Relaxed surfaces of PdAuRe2N4 (P-3m1)

Miller indices refer to the conventional cell with roughly a = 2.8 Å, c = 13.1 Å. A slab's termination, or an adsorbate's site, needn't be the most stable one. Unless it was free, the lattice is the bulk crystal's, which may come from another functional.

A (0001) slab with N4PdRe2 beyond the crystal's formula (AuN8Pd2Re4), relaxed in r2SCAN:
15
Lattice="2.8394 0 0 -1.4197 2.459 0 0 0 36.5256" pbc="T T F"
N 0 0 7.328
Re 1.42 0.82 8.474
N 0 0 9.721
Pd 0 0 11.707
N 0 0 13.73
Re 0 1.639 14.957
N 0 0 16.18
Au 0 0 18.263
N 0 0 20.346
Re 1.42 0.82 21.568
N 0 0 22.795
Pd 0 0 24.818
N 0 0 26.805
Re 0 1.639 28.051
N 0 0 29.198

A (0001) slab with N6Pd2Re4 beyond the crystal's formula (Au2N14Pd4Re8), relaxed in r2SCAN:
28
Lattice="2.8394 0 0 0 4.918 0 0 0 36.5256" pbc="T T F"
N 0 0.025 7.339
Re 1.42 0.836 8.498
Re 0 3.324 8.467
N 1.42 2.484 9.687
N 0 4.907 9.753
Pd 1.42 2.464 11.696
Pd 0 4.907 11.725
N 1.42 2.456 13.724
N 0 4.916 13.733
Re 0 1.638 14.953
Re 1.42 4.095 14.957
N 1.42 2.457 16.177
N 0 4.916 16.178
Au 0 0 18.263
Au 1.42 2.459 18.263
N 0 0.002 20.348
N 1.42 2.461 20.349
Re 1.42 0.823 21.569
Re 0 3.28 21.572
N 0 0.002 22.792
N 1.42 2.462 22.802
Pd 0 0.011 24.801
Pd 1.42 2.454 24.83
N 0 0.011 26.773
N 1.42 2.434 26.838
Re 1.42 4.082 28.027
Re 0 1.594 28.059
N 0 4.893 29.186

A (0001) slab with AuN4Re2 beyond the crystal's formula (Au2N8PdRe4), relaxed in r2SCAN:
15
Lattice="2.8394 0 0 -1.4197 2.459 0 0 0 36.6796" pbc="T T F"
N 0 0 7.339
Re 0 1.639 8.49
N 0 0 9.738
Au 0 0 11.798
N 0 0 13.88
Re 1.42 0.82 15.103
N 0 0 16.33
Pd 0 0 18.34
N 0 0 20.349
Re 0 1.639 21.577
N 0 0 22.799
Au 0 0 24.881
N 0 0 26.941
Re 1.42 0.82 28.19
N 0 0 29.34
